Relaxed structures from a DFT study of interstitial H at the coincidence interface of NiAl(110) with Si-terminated 3C-SiC(111)

They can include metastable forms and reference structures, such as a clean host or a free molecule. Learned potentials proposed many of the starting structures, and made any amorphous part.

A periodic cell (Al60C56HNi60Si56), relaxed in r2SCAN with the first 48 atoms held:
233
Lattice="0 8.0993 0 -14.3177 0 0 -0.8607 0.5559 22.5271" pbc="T T T"
Ni -14.124 4.299 0.047
Ni -2.781 4.528 0.047
Al -9.763 6.338 0.011
Al -7.002 6.496 0.005
Ni -11.021 0.296 0.065
Ni -5.818 0.423 0.099
Ni -11.247 4.211 0.06
Ni -5.642 4.622 0.052
Ni -8.423 0.362 0.175
Si -0.983 2.911 19.941
Si -4.018 3.498 19.939
Si -2.995 0.574 19.981
Si -6.059 1.154 20.046
Si -12.248 2.318 19.992
Si -7.07 4.089 19.998
Si -10.185 4.643 19.998
Si -13.252 5.197 19.985
Si -1.98 5.768 19.963
Si -5.034 6.35 19.972
Si -8.126 6.944 19.963
Si -11.228 7.547 19.997
Si -14.271 8.115 19.969
Si -9.154 1.729 20.083
C -5.705 2.917 20.533
C -12.92 6.954 20.512
C -13.958 1.771 20.632
C -2.678 2.324 20.575
C -11.867 4.051 20.627
C -14.94 4.632 20.563
C -3.672 5.217 20.558
C -6.752 5.821 20.614
C -9.829 6.373 20.64
C -1.64 7.537 20.566
C -7.776 0.564 20.729
C -10.888 1.192 20.685
C -8.787 3.513 20.653
C -4.682 8.102 20.661
Ni -14.864 0.825 22.399
Ni -3.714 1.017 22.411
Al -13.605 2.851 22.443
Al -10.721 2.905 22.385
Al -2.242 3.004 22.447
Ni -9.293 4.966 22.406
Al -13.447 6.874 22.447
Al -7.948 3.015 22.503
Al -5.167 3.062 22.468
Al -2.092 6.977 22.46
Al -5.022 7.127 22.519
Al -1.278 0.373 1.838
Al -12.689 0.326 1.905
Al -4.178 0.418 1.94
Ni -14.179 2.366 1.923
Ni -5.645 2.446 1.939
Ni -2.778 2.424 1.883
Ni -14.104 6.418 1.862
Ni -11.237 6.391 1.93
Ni -2.695 6.465 1.934
Ni -11.268 2.325 1.97
Ni -8.465 2.38 1.974
Al -12.699 4.373 1.975
Al -9.835 4.382 1.987
Al -7.045 4.438 1.993
Al -1.282 4.419 1.955
Al -4.178 4.459 1.99
Ni -8.418 6.453 2.031
Ni -5.599 6.499 2.026
Al -9.842 0.344 2.091
Al -7.035 0.396 2.109
Ni -14.163 0.387 3.878
Ni -2.7 0.352 3.896
Al -1.307 2.385 3.943
Al -1.24 6.452 3.936
Ni -11.316 0.384 4.009
Ni -5.562 0.355 4.019
Al -12.737 2.382 3.97
Al -9.858 2.395 4.04
Al -7.006 2.406 4.047
Al -4.15 2.398 3.988
Ni -14.153 4.403 3.964
Ni -11.295 4.394 3.989
Ni -8.44 4.422 4.011
Ni -5.59 4.441 3.992
Ni -2.706 4.436 3.977
Al -12.722 6.439 3.973
Al -9.884 6.429 4.044
Al -4.128 6.454 3.989
Ni -8.441 0.367 4.108
Al -7.015 6.441 4.064
Al -1.262 0.366 5.926
Al -12.769 0.368 5.984
Al -4.101 0.366 5.981
Ni -14.187 2.405 5.977
Ni -11.326 2.392 6.025
Ni -2.702 2.406 6.039
Al -12.732 4.426 6.004
Al -9.879 4.42 6.048
Al -4.139 4.403 5.983
Al -1.264 4.412 5.958
Ni -14.161 6.426 6.015
Ni -5.545 6.438 6.037
Ni -2.669 6.421 5.984
Al -9.899 0.372 6.053
Al -6.968 0.372 6.062
Ni -8.426 2.368 6.095
Ni -5.545 2.379 6.075
Al -7.008 4.405 6.055
Ni -11.329 6.458 6.069
Ni -8.458 6.463 6.084
Ni -2.644 0.27 7.941
Ni -2.675 4.436 7.947
Ni -5.472 0.317 8.046
Ni -14.202 0.416 7.992
Ni -11.358 0.418 8.023
Ni -8.43 0.37 8.038
Al -12.798 2.413 8.012
Ni -14.206 4.395 7.993
Ni -5.499 4.39 8.037
Al -6.973 6.449 8.033
Al -4.073 6.407 8.012
Al -4.07 2.346 8.111
Al -9.912 2.407 8.071
Al -6.96 2.377 8.133
Al -1.323 2.378 8.06
Ni -11.353 4.424 8.075
Ni -8.464 4.411 8.102
Al -1.217 6.431 8.057
Al -12.771 6.466 8.095
Al -9.909 6.456 8.1
Al -6.952 4.527 9.935
Al -6.947 0.345 10.042
Al -4.022 0.282 10.017
Al -12.787 0.403 10.011
Al -9.899 0.37 10.047
Al -1.284 0.355 10.017
Ni -11.495 2.407 10.036
Al -4.077 4.352 10.005
Al -1.308 4.379 10.013
Al -12.791 4.462 10.017
Ni -5.434 6.392 10.023
Ni -8.371 6.538 10.043
Ni -8.563 2.289 10.073
Ni -14.279 2.448 10.063
Al -9.913 4.46 10.059
Ni -2.601 6.329 10.059
Ni -5.424 2.23 10.175
Ni -11.343 6.592 10.162
Ni -14.139 6.5 10.316
Ni -2.709 2.292 10.839
H -7.392 3.57 11.216
Si -12.204 2.292 12.318
Si -2.061 5.787 12.335
Si -5.122 6.337 12.322
Si -6.094 1.159 12.412
Si -9.143 1.733 12.382
Si -0.94 2.857 12.375
Si -13.298 5.235 12.427
Si -8.185 6.893 12.361
Si -11.209 7.438 12.412
Si -14.27 7.998 12.419
Si -3.027 0.539 12.474
Si -4.1 3.434 12.468
Si -10.205 4.625 12.493
Si -7.165 4.029 12.69
C -7.797 0.55 13.042
C -10.855 1.124 13.018
C -13.914 1.684 13.003
C -2.684 2.301 13.048
C -11.924 4.034 13.05
C -0.68 4.615 13.021
C -3.748 5.194 13.027
C -4.743 8.075 13.039
C -5.779 2.874 13.129
C -6.799 5.783 13.082
C -9.845 6.348 13.126
C -12.899 6.923 13.126
C -1.669 7.493 13.067
C -8.86 3.445 13.159
Si -7.804 0.561 14.947
Si -10.867 1.138 14.933
Si -13.93 1.711 14.92
Si -0.66 4.614 14.924
Si -3.727 5.195 14.93
Si -4.738 8.078 14.941
Si -2.687 2.303 14.953
Si -5.765 2.87 15.017
Si -8.85 3.447 15.027
Si -11.909 4.034 14.951
Si -6.788 5.785 14.978
Si -9.846 6.355 14.988
Si -12.907 6.924 14.986
Si -1.666 7.498 14.953
C -1.322 1.149 15.548
C -13.609 3.456 15.55
C -2.355 4.047 15.546
C -12.565 0.574 15.575
C -4.387 1.718 15.576
C -7.467 2.294 15.622
C -10.547 2.874 15.606
C -5.419 4.628 15.584
C -8.481 5.201 15.612
C -11.544 5.77 15.6
C -14.617 6.35 15.57
C -3.371 6.932 15.56
C -6.434 7.522 15.581
C -9.5 8.103 15.593
Si -1.324 1.155 17.445
Si -13.6 3.47 17.448
Si -2.344 4.055 17.438
Si -12.572 0.579 17.466
Si -4.387 1.726 17.476
Si -7.456 2.303 17.519
Si -10.532 2.883 17.503
Si -5.407 4.631 17.47
Si -8.474 5.201 17.489
Si -11.546 5.775 17.484
Si -14.612 6.357 17.462
Si -3.361 6.94 17.455
Si -6.426 7.526 17.473
Si -9.501 8.11 17.484
C -3.021 0.581 18.08
C -6.088 1.148 18.128
C -12.239 2.317 18.105
C -0.983 2.898 18.053
C -4.034 3.478 18.052
C -7.106 4.058 18.104
C -10.172 4.628 18.111
C -13.243 5.199 18.078
C -1.993 5.792 18.061
C -5.061 6.379 18.082
C -8.131 6.956 18.094
C -11.193 7.53 18.103
C -14.275 8.116 18.07
C -9.159 1.737 18.163

A periodic cell (Al60C56HNi60Si56), relaxed in r2SCAN with the first 48 atoms held:
233
Lattice="0 8.0993 0 -14.3177 0 0 -0.8607 0.5559 22.5271" pbc="T T T"
Ni -14.124 4.299 0.047
Ni -2.781 4.528 0.047
Al -9.763 6.338 0.011
Al -7.002 6.496 0.005
Ni -11.021 0.296 0.065
Ni -5.818 0.423 0.099
Ni -11.247 4.211 0.06
Ni -5.642 4.622 0.052
Ni -8.423 0.362 0.175
Si -0.983 2.911 19.941
Si -4.018 3.498 19.939
Si -2.995 0.574 19.981
Si -6.059 1.154 20.046
Si -12.248 2.318 19.992
Si -7.07 4.089 19.998
Si -10.185 4.643 19.998
Si -13.252 5.197 19.985
Si -1.98 5.768 19.963
Si -5.034 6.35 19.972
Si -8.126 6.944 19.963
Si -11.228 7.547 19.997
Si -14.271 8.115 19.969
Si -9.154 1.729 20.083
C -5.705 2.917 20.533
C -12.92 6.954 20.512
C -13.958 1.771 20.632
C -2.678 2.324 20.575
C -11.867 4.051 20.627
C -14.94 4.632 20.563
C -3.672 5.217 20.558
C -6.752 5.821 20.614
C -9.829 6.373 20.64
C -1.64 7.537 20.566
C -7.776 0.564 20.729
C -10.888 1.192 20.685
C -8.787 3.513 20.653
C -4.682 8.102 20.661
Ni -14.864 0.825 22.399
Ni -3.714 1.017 22.411
Al -13.605 2.851 22.443
Al -10.721 2.905 22.385
Al -2.242 3.004 22.447
Ni -9.293 4.966 22.406
Al -13.447 6.874 22.447
Al -7.948 3.015 22.503
Al -5.167 3.062 22.468
Al -2.092 6.977 22.46
Al -5.022 7.127 22.519
Al -1.28 0.372 1.841
Al -12.691 0.325 1.908
Al -4.181 0.417 1.943
Ni -14.181 2.365 1.926
Ni -5.646 2.446 1.94
Ni -2.781 2.422 1.886
Ni -14.104 6.417 1.864
Ni -11.239 6.391 1.931
Ni -2.698 6.464 1.934
Ni -11.269 2.324 1.974
Ni -8.467 2.38 1.976
Al -12.701 4.371 1.978
Al -9.837 4.382 1.988
Al -7.046 4.438 1.993
Al -1.285 4.418 1.958
Al -4.181 4.458 1.991
Ni -8.421 6.452 2.032
Ni -5.601 6.5 2.027
Al -9.844 0.343 2.094
Al -7.037 0.396 2.111
Ni -2.705 0.348 3.898
Ni -14.167 0.384 3.885
Al -1.313 2.382 3.946
Al -1.246 6.448 3.939
Ni -5.57 0.349 4.026
Ni -11.317 0.379 4.016
Al -12.739 2.379 3.975
Al -9.86 2.39 4.044
Al -4.158 2.394 3.993
Ni -14.158 4.399 3.967
Ni -11.294 4.39 3.994
Ni -8.443 4.419 4.009
Ni -5.594 4.438 3.996
Ni -2.715 4.432 3.982
Al -12.725 6.435 3.975
Al -9.884 6.426 4.05
Al -4.133 6.449 3.99
Ni -8.443 0.363 4.115
Al -7.008 2.401 4.051
Al -7.021 6.437 4.064
Al -1.273 0.363 5.931
Al -12.774 0.365 5.989
Al -4.107 0.361 5.981
Ni -14.195 2.401 5.979
Ni -11.323 2.386 6.035
Ni -2.714 2.403 6.046
Al -12.737 4.42 6.005
Al -4.153 4.395 5.995
Al -1.273 4.409 5.96
Ni -14.167 6.422 6.016
Ni -5.557 6.428 6.037
Ni -2.68 6.417 5.989
Al -9.895 0.361 6.068
Al -6.98 0.359 6.075
Ni -8.431 2.358 6.097
Ni -5.553 2.364 6.089
Al -9.877 4.414 6.056
Al -7.011 4.393 6.059
Ni -11.334 6.451 6.07
Ni -8.452 6.45 6.092
Ni -2.686 4.435 7.949
Ni -5.48 0.31 8.036
Ni -2.665 0.279 7.951
Ni -14.216 0.422 7.993
Ni -11.366 0.418 8.027
Al -12.806 2.414 8.013
Ni -14.215 4.398 7.992
Al -4.083 6.404 8.014
Ni -8.422 0.341 8.077
Al -9.903 2.397 8.084
Al -6.968 2.365 8.139
Al -4.091 2.351 8.134
Al -1.336 2.382 8.062
Ni -11.362 4.42 8.074
Ni -8.448 4.391 8.107
Ni -5.526 4.385 8.065
Al -9.914 6.446 8.101
Al -6.969 6.41 8.064
Al -1.229 6.436 8.056
Al -12.781 6.468 8.093
Al -4.05 0.299 10.027
Al -12.804 0.41 10.009
Al -1.302 0.368 10.018
Ni -11.507 2.411 10.037
Al -6.971 4.407 10.049
Al -4.081 4.37 10.013
Al -1.32 4.385 10.012
Al -12.805 4.472 10.017
Ni -5.423 6.405 10.015
Al -6.93 0.348 10.054
Al -9.916 0.394 10.059
Ni -8.541 2.316 10.095
Ni -14.29 2.457 10.065
Al -9.933 4.447 10.055
Ni -2.606 6.342 10.061
Ni -8.378 6.558 10.055
Ni -11.361 6.603 10.153
Ni -5.481 2.269 10.25
Ni -14.161 6.513 10.312
Ni -2.734 2.302 10.846
H -8.42 5.458 11.072
Si -12.201 2.29 12.321
Si -2.061 5.789 12.337
Si -5.13 6.343 12.327
Si -6.08 1.162 12.428
Si -9.138 1.738 12.378
Si -0.936 2.859 12.374
Si -13.296 5.234 12.428
Si -8.169 6.901 12.422
Si -11.202 7.438 12.409
Si -14.267 7.998 12.419
Si -3.025 0.541 12.481
Si -4.097 3.432 12.483
Si -7.141 4.023 12.503
Si -10.213 4.613 12.503
C -7.791 0.561 13.046
C -10.849 1.123 13.017
C -13.911 1.684 13.003
C -2.675 2.302 13.049
C -0.679 4.617 13.021
C -3.748 5.196 13.025
C -4.736 8.075 13.046
C -5.774 2.876 13.125
C -8.838 3.451 13.117
C -11.928 4.032 13.056
C -6.794 5.781 13.09
C -9.842 6.345 13.127
C -12.895 6.923 13.122
C -1.666 7.494 13.067
Si -10.861 1.14 14.931
Si -13.927 1.712 14.921
Si -0.657 4.614 14.925
Si -3.726 5.197 14.931
Si -4.735 8.079 14.946
Si -7.798 0.564 14.955
Si -2.685 2.304 14.956
Si -5.766 2.877 15.004
Si -8.83 3.453 14.995
Si -11.905 4.033 14.954
Si -6.782 5.779 14.965
Si -9.842 6.353 14.99
Si -12.903 6.925 14.985
Si -1.664 7.499 14.954
C -1.319 1.15 15.549
C -2.352 4.048 15.546
C -12.56 0.576 15.574
C -4.386 1.722 15.575
C -7.463 2.299 15.617
C -10.534 2.878 15.594
C -13.606 3.457 15.551
C -5.415 4.628 15.583
C -8.476 5.201 15.605
C -11.542 5.771 15.6
C -14.613 6.351 15.569
C -3.368 6.933 15.562
C -6.431 7.52 15.583
C -9.496 8.103 15.592
Si -1.322 1.156 17.445
Si -13.598 3.47 17.448
Si -2.343 4.056 17.438
Si -12.569 0.58 17.465
Si -4.387 1.728 17.474
Si -7.454 2.305 17.515
Si -10.525 2.885 17.496
Si -5.406 4.631 17.468
Si -8.471 5.2 17.484
Si -11.544 5.775 17.484
Si -14.609 6.358 17.462
Si -3.359 6.94 17.456
Si -6.424 7.526 17.472
Si -9.498 8.11 17.484
C -3.019 0.582 18.081
C -6.087 1.149 18.128
C -12.234 2.318 18.102
C -0.981 2.898 18.054
C -4.033 3.479 18.052
C -7.105 4.059 18.103
C -10.17 4.628 18.11
C -13.241 5.199 18.078
C -1.991 5.793 18.062
C -5.059 6.379 18.083
C -8.129 6.955 18.093
C -11.192 7.531 18.103
C -14.273 8.117 18.07
C -9.157 1.738 18.162

A periodic cell (Al60C56HNi60Si56), relaxed in r2SCAN with the first 48 atoms held:
233
Lattice="0 8.0993 0 -14.3177 0 0 -0.8607 0.5559 22.5271" pbc="T T T"
Ni -14.124 4.299 0.047
Ni -2.781 4.528 0.047
Al -9.763 6.338 0.011
Al -7.002 6.496 0.005
Ni -11.021 0.296 0.065
Ni -5.818 0.423 0.099
Ni -11.247 4.211 0.06
Ni -5.642 4.622 0.052
Ni -8.423 0.362 0.175
Si -0.983 2.911 19.941
Si -4.018 3.498 19.939
Si -2.995 0.574 19.981
Si -6.059 1.154 20.046
Si -12.248 2.318 19.992
Si -7.07 4.089 19.998
Si -10.185 4.643 19.998
Si -13.252 5.197 19.985
Si -1.98 5.768 19.963
Si -5.034 6.35 19.972
Si -8.126 6.944 19.963
Si -11.228 7.547 19.997
Si -14.271 8.115 19.969
Si -9.154 1.729 20.083
C -5.705 2.917 20.533
C -12.92 6.954 20.512
C -13.958 1.771 20.632
C -2.678 2.324 20.575
C -11.867 4.051 20.627
C -14.94 4.632 20.563
C -3.672 5.217 20.558
C -6.752 5.821 20.614
C -9.829 6.373 20.64
C -1.64 7.537 20.566
C -7.776 0.564 20.729
C -10.888 1.192 20.685
C -8.787 3.513 20.653
C -4.682 8.102 20.661
Ni -14.864 0.825 22.399
Ni -3.714 1.017 22.411
Al -13.605 2.851 22.443
Al -10.721 2.905 22.385
Al -2.242 3.004 22.447
Ni -9.293 4.966 22.406
Al -13.447 6.874 22.447
Al -7.948 3.015 22.503
Al -5.167 3.062 22.468
Al -2.092 6.977 22.46
Al -5.022 7.127 22.519
Al -1.276 0.372 1.84
Al -12.69 0.325 1.907
Al -4.176 0.417 1.942
Ni -14.179 2.365 1.926
Ni -5.643 2.446 1.939
Ni -2.776 2.422 1.885
Ni -14.103 6.417 1.864
Ni -11.238 6.391 1.931
Ni -2.693 6.464 1.934
Ni -11.268 2.324 1.972
Ni -8.465 2.379 1.974
Al -12.699 4.372 1.977
Al -9.835 4.382 1.988
Al -7.043 4.437 1.994
Al -1.281 4.418 1.958
Al -4.176 4.457 1.991
Ni -8.418 6.453 2.031
Ni -5.596 6.499 2.026
Al -9.843 0.342 2.092
Al -7.034 0.395 2.109
Ni -2.696 0.349 3.899
Ni -14.161 0.384 3.885
Al -1.304 2.382 3.948
Al -1.238 6.448 3.94
Ni -5.56 0.349 4.021
Ni -11.315 0.38 4.013
Al -12.735 2.38 3.975
Al -9.858 2.391 4.039
Al -7.002 2.403 4.045
Al -4.148 2.394 3.991
Ni -14.151 4.399 3.969
Ni -11.293 4.39 3.993
Ni -8.44 4.418 4.013
Ni -5.584 4.439 3.996
Ni -2.706 4.431 3.984
Al -12.72 6.436 3.976
Al -9.883 6.426 4.044
Al -4.123 6.45 3.988
Ni -8.44 0.362 4.108
Al -7.015 6.436 4.059
Al -1.261 0.363 5.934
Al -12.764 0.365 5.992
Al -4.097 0.361 5.982
Ni -14.183 2.401 5.984
Ni -11.317 2.389 6.031
Ni -2.702 2.404 6.046
Al -12.727 4.422 6.011
Al -4.145 4.396 5.998
Al -1.261 4.409 5.964
Ni -14.156 6.423 6.019
Ni -5.546 6.43 6.025
Ni -2.668 6.416 5.987
Al -9.893 0.365 6.057
Al -6.968 0.362 6.061
Ni -8.426 2.359 6.084
Ni -5.543 2.368 6.075
Al -9.871 4.416 6.056
Al -7.003 4.396 6.055
Ni -11.325 6.453 6.072
Ni -8.452 6.455 6.077
Ni -5.48 0.304 8.037
Ni -2.652 0.273 7.952
Ni -14.198 0.417 8.001
Ni -11.344 0.418 8.03
Ni -8.414 0.36 8.043
Al -12.788 2.412 8.019
Ni -14.202 4.394 7.999
Ni -2.674 4.431 7.951
Al -6.971 6.415 8.033
Al -4.074 6.401 8.005
Al -4.085 2.348 8.123
Al -9.892 2.405 8.079
Al -6.96 2.379 8.116
Al -1.324 2.377 8.066
Ni -11.34 4.423 8.082
Ni -8.438 4.406 8.112
Ni -5.525 4.391 8.073
Al -1.216 6.432 8.059
Al -12.762 6.465 8.099
Al -9.894 6.452 8.103
Al -4.035 0.298 10.018
Al -12.776 0.402 10.014
Al -6.94 0.404 10.005
Al -1.285 0.357 10.022
Ni -11.48 2.41 10.041
Al -6.984 4.375 10.048
Al -4.068 4.358 10.008
Al -1.305 4.381 10.017
Al -12.783 4.462 10.021
Ni -5.409 6.394 10.027
Al -9.885 0.38 10.053
Ni -8.541 2.312 10.102
Ni -14.273 2.448 10.068
Al -9.893 4.458 10.064
Ni -2.601 6.333 10.058
Ni -8.367 6.557 10.084
Ni -5.456 2.269 10.239
Ni -11.328 6.593 10.169
Ni -14.135 6.501 10.313
H -6.885 6.555 10.695
Ni -2.723 2.295 10.847
Si -12.207 2.292 12.321
Si -2.065 5.785 12.337
Si -6.092 1.162 12.425
Si -9.148 1.74 12.38
Si -0.942 2.857 12.378
Si -13.304 5.236 12.429
Si -5.122 6.335 12.353
Si -8.207 6.891 12.432
Si -11.217 7.44 12.416
Si -14.274 7.999 12.421
Si -3.029 0.54 12.479
Si -4.106 3.427 12.478
Si -7.161 4.031 12.491
Si -10.215 4.622 12.494
C -7.802 0.555 13.043
C -10.857 1.124 13.019
C -13.916 1.684 13.005
C -0.684 4.615 13.022
C -3.748 5.189 13.032
C -4.742 8.075 13.044
C -2.683 2.3 13.05
C -5.788 2.877 13.118
C -8.849 3.454 13.118
C -11.932 4.035 13.051
C -6.803 5.784 13.089
C -9.865 6.343 13.142
C -12.905 6.923 13.128
C -1.672 7.491 13.068
Si -10.867 1.14 14.933
Si -13.932 1.711 14.922
Si -0.662 4.614 14.926
Si -3.73 5.194 14.935
Si -4.741 8.08 14.947
Si -7.804 0.564 14.953
Si -2.69 2.303 14.956
Si -5.774 2.877 14.999
Si -8.837 3.454 14.995
Si -11.91 4.033 14.952
Si -6.789 5.778 14.965
Si -9.851 6.352 15
Si -12.91 6.925 14.989
Si -1.669 7.498 14.955
C -1.323 1.149 15.549
C -2.355 4.046 15.548
C -12.565 0.575 15.576
C -4.392 1.722 15.573
C -7.469 2.298 15.616
C -10.54 2.878 15.594
C -13.61 3.456 15.551
C -5.421 4.627 15.582
C -8.482 5.2 15.607
C -11.55 5.77 15.605
C -14.619 6.35 15.571
C -3.373 6.932 15.562
C -6.437 7.52 15.582
C -9.501 8.104 15.594
Si -1.325 1.155 17.445
Si -13.601 3.47 17.448
Si -2.345 4.055 17.439
Si -12.572 0.58 17.467
Si -4.39 1.728 17.473
Si -7.457 2.305 17.514
Si -10.528 2.885 17.496
Si -5.409 4.63 17.468
Si -8.474 5.199 17.485
Si -11.548 5.774 17.487
Si -14.613 6.357 17.463
Si -3.362 6.94 17.457
Si -6.427 7.526 17.472
Si -9.501 8.111 17.486
C -3.022 0.582 18.081
C -6.09 1.149 18.127
C -12.237 2.318 18.103
C -0.983 2.897 18.054
C -4.036 3.478 18.052
C -7.107 4.059 18.104
C -10.172 4.628 18.111
C -13.245 5.198 18.079
C -1.994 5.793 18.063
C -5.062 6.378 18.083
C -8.132 6.955 18.093
C -11.194 7.531 18.104
C -14.276 8.116 18.071
C -9.159 1.738 18.162

A periodic cell (Al60C56HNi60Si56), relaxed in r2SCAN with the first 48 atoms held:
233
Lattice="0 8.0993 0 -14.3177 0 0 -0.8607 0.5559 22.5271" pbc="T T T"
Ni -14.124 4.299 0.047
Ni -2.781 4.528 0.047
Al -9.763 6.338 0.011
Al -7.002 6.496 0.005
Ni -11.021 0.296 0.065
Ni -5.818 0.423 0.099
Ni -11.247 4.211 0.06
Ni -5.642 4.622 0.052
Ni -8.423 0.362 0.175
Si -0.983 2.911 19.941
Si -4.018 3.498 19.939
Si -2.995 0.574 19.981
Si -6.059 1.154 20.046
Si -12.248 2.318 19.992
Si -7.07 4.089 19.998
Si -10.185 4.643 19.998
Si -13.252 5.197 19.985
Si -1.98 5.768 19.963
Si -5.034 6.35 19.972
Si -8.126 6.944 19.963
Si -11.228 7.547 19.997
Si -14.271 8.115 19.969
Si -9.154 1.729 20.083
C -5.705 2.917 20.533
C -12.92 6.954 20.512
C -13.958 1.771 20.632
C -2.678 2.324 20.575
C -11.867 4.051 20.627
C -14.94 4.632 20.563
C -3.672 5.217 20.558
C -6.752 5.821 20.614
C -9.829 6.373 20.64
C -1.64 7.537 20.566
C -7.776 0.564 20.729
C -10.888 1.192 20.685
C -8.787 3.513 20.653
C -4.682 8.102 20.661
Ni -14.864 0.825 22.399
Ni -3.714 1.017 22.411
Al -13.605 2.851 22.443
Al -10.721 2.905 22.385
Al -2.242 3.004 22.447
Ni -9.293 4.966 22.406
Al -13.447 6.874 22.447
Al -7.948 3.015 22.503
Al -5.167 3.062 22.468
Al -2.092 6.977 22.46
Al -5.022 7.127 22.519
Al -1.281 0.363 1.841
Al -12.691 0.315 1.905
Al -4.179 0.407 1.945
Ni -14.182 2.356 1.923
Ni -5.646 2.435 1.938
Ni -2.78 2.414 1.883
Ni -14.106 6.409 1.864
Ni -11.238 6.381 1.931
Ni -2.699 6.455 1.939
Ni -11.267 2.315 1.97
Ni -8.464 2.368 1.975
Al -12.701 4.362 1.976
Al -9.835 4.372 1.986
Al -7.044 4.427 1.994
Al -4.18 4.448 1.99
Al -1.285 4.408 1.957
Ni -8.417 6.442 2.03
Ni -5.598 6.49 2.03
Al -9.842 0.33 2.092
Al -7.034 0.382 2.111
Ni -2.704 0.324 3.905
Ni -14.166 0.36 3.881
Al -1.31 2.359 3.944
Al -1.244 6.425 3.94
Ni -5.567 0.328 4.031
Ni -11.317 0.357 4.01
Al -12.739 2.355 3.969
Al -9.859 2.366 4.039
Al -7.008 2.379 4.044
Al -4.153 2.37 3.99
Ni -14.155 4.377 3.964
Ni -11.294 4.366 3.988
Ni -8.442 4.391 4.011
Ni -5.589 4.413 3.996
Ni -2.716 4.409 3.981
Al -12.723 6.413 3.973
Al -9.883 6.402 4.045
Al -4.134 6.426 3.998
Ni -8.44 0.337 4.112
Al -7.017 6.412 4.067
Al -1.267 0.327 5.933
Al -12.771 0.329 5.985
Al -4.108 0.322 5.994
Ni -14.189 2.364 5.978
Ni -11.327 2.354 6.023
Ni -2.707 2.363 6.04
Al -12.733 4.387 6
Al -9.878 4.381 6.047
Al -4.153 4.361 6
Al -1.265 4.372 5.953
Ni -14.16 6.386 6.014
Ni -2.675 6.378 5.992
Al -9.9 0.331 6.055
Al -6.973 0.324 6.072
Ni -8.427 2.326 6.09
Ni -5.554 2.335 6.065
Al -7.009 4.364 6.059
Ni -11.329 6.416 6.07
Ni -8.455 6.421 6.091
Ni -5.559 6.395 6.053
Ni -2.663 4.39 7.937
Ni -2.653 0.223 7.955
Ni -8.431 0.321 8.04
Ni -14.202 0.374 7.997
Ni -11.358 0.377 8.023
Al -12.798 2.369 8.013
Ni -14.203 4.352 7.983
Al -4.08 6.349 8.021
Ni -5.493 0.246 8.06
Al -6.969 2.316 8.127
Al -4.093 2.288 8.104
Al -1.329 2.333 8.067
Al -9.909 2.358 8.07
Ni -5.536 4.327 8.076
Ni -11.354 4.376 8.065
Ni -8.462 4.355 8.097
Al -12.767 6.424 8.096
Al -9.91 6.408 8.106
Al -6.988 6.362 8.079
Al -1.214 6.391 8.052
Al -9.904 0.33 10.047
Al -4.034 0.252 10.031
Al -1.286 0.318 10.023
Al -12.782 0.362 10.01
Ni -11.489 2.372 10.035
Al -7.045 4.338 10.044
Al -4.028 4.266 9.963
Al -1.29 4.348 10.01
Al -12.787 4.417 10.013
Ni -5.422 6.34 10.043
Al -6.976 0.278 10.06
Ni -8.556 2.25 10.083
Ni -14.275 2.409 10.074
Al -9.916 4.399 10.054
Ni -2.584 6.295 10.051
Ni -8.406 6.484 10.073
Ni -5.503 2.186 10.19
Ni -11.341 6.542 10.182
Ni -14.124 6.454 10.31
Ni -2.718 2.269 10.851
H -5.541 5.202 11.023
Si -12.199 2.298 12.318
Si -2.062 5.797 12.331
Si -6.091 1.181 12.415
Si -9.137 1.746 12.371
Si -0.937 2.862 12.38
Si -13.299 5.243 12.422
Si -5.13 6.367 12.421
Si -8.167 6.902 12.384
Si -11.204 7.445 12.416
Si -14.267 8.009 12.422
Si -3.024 0.547 12.483
Si -4.092 3.443 12.481
Si -7.158 4.049 12.503
Si -10.207 4.636 12.488
C -7.792 0.567 13.042
C -10.849 1.131 13.014
C -13.909 1.692 13.006
C -11.926 4.043 13.046
C -0.681 4.623 13.018
C -3.745 5.209 13.036
C -2.677 2.31 13.053
C -5.778 2.894 13.112
C -8.845 3.463 13.114
C -6.797 5.796 13.112
C -9.84 6.356 13.126
C -12.898 6.93 13.123
C -1.666 7.5 13.068
C -4.74 8.101 13.057
Si -7.799 0.573 14.947
Si -10.861 1.146 14.93
Si -13.927 1.718 14.922
Si -11.905 4.04 14.948
Si -0.657 4.62 14.924
Si -3.724 5.203 14.94
Si -2.685 2.309 14.959
Si -5.769 2.887 14.996
Si -8.834 3.461 14.992
Si -6.789 5.789 14.979
Si -9.841 6.361 14.989
Si -12.904 6.931 14.986
Si -1.663 7.505 14.955
Si -4.739 8.092 14.959
C -1.319 1.155 15.55
C -13.606 3.463 15.549
C -2.351 4.054 15.548
C -12.56 0.581 15.574
C -4.388 1.733 15.577
C -7.465 2.307 15.613
C -10.536 2.884 15.591
C -5.416 4.636 15.586
C -8.48 5.207 15.61
C -11.542 5.777 15.598
C -14.614 6.356 15.57
C -3.369 6.942 15.565
C -6.434 7.53 15.589
C -9.496 8.11 15.591
Si -1.322 1.159 17.446
Si -13.598 3.474 17.447
Si -2.342 4.059 17.44
Si -12.569 0.583 17.465
Si -4.388 1.734 17.476
Si -7.454 2.31 17.512
Si -10.526 2.888 17.494
Si -5.407 4.635 17.47
Si -8.474 5.203 17.486
Si -11.544 5.778 17.483
Si -14.609 6.361 17.462
Si -3.36 6.945 17.459
Si -6.426 7.532 17.476
Si -9.499 8.114 17.483
C -3.02 0.587 18.081
C -6.088 1.154 18.129
C -12.234 2.321 18.102
C -0.981 2.901 18.054
C -4.033 3.483 18.053
C -7.106 4.063 18.104
C -10.171 4.631 18.111
C -13.241 5.202 18.078
C -1.992 5.796 18.063
C -5.06 6.383 18.084
C -8.131 6.959 18.094
C -11.192 7.534 18.103
C -14.273 8.12 18.07
C -9.157 1.741 18.161
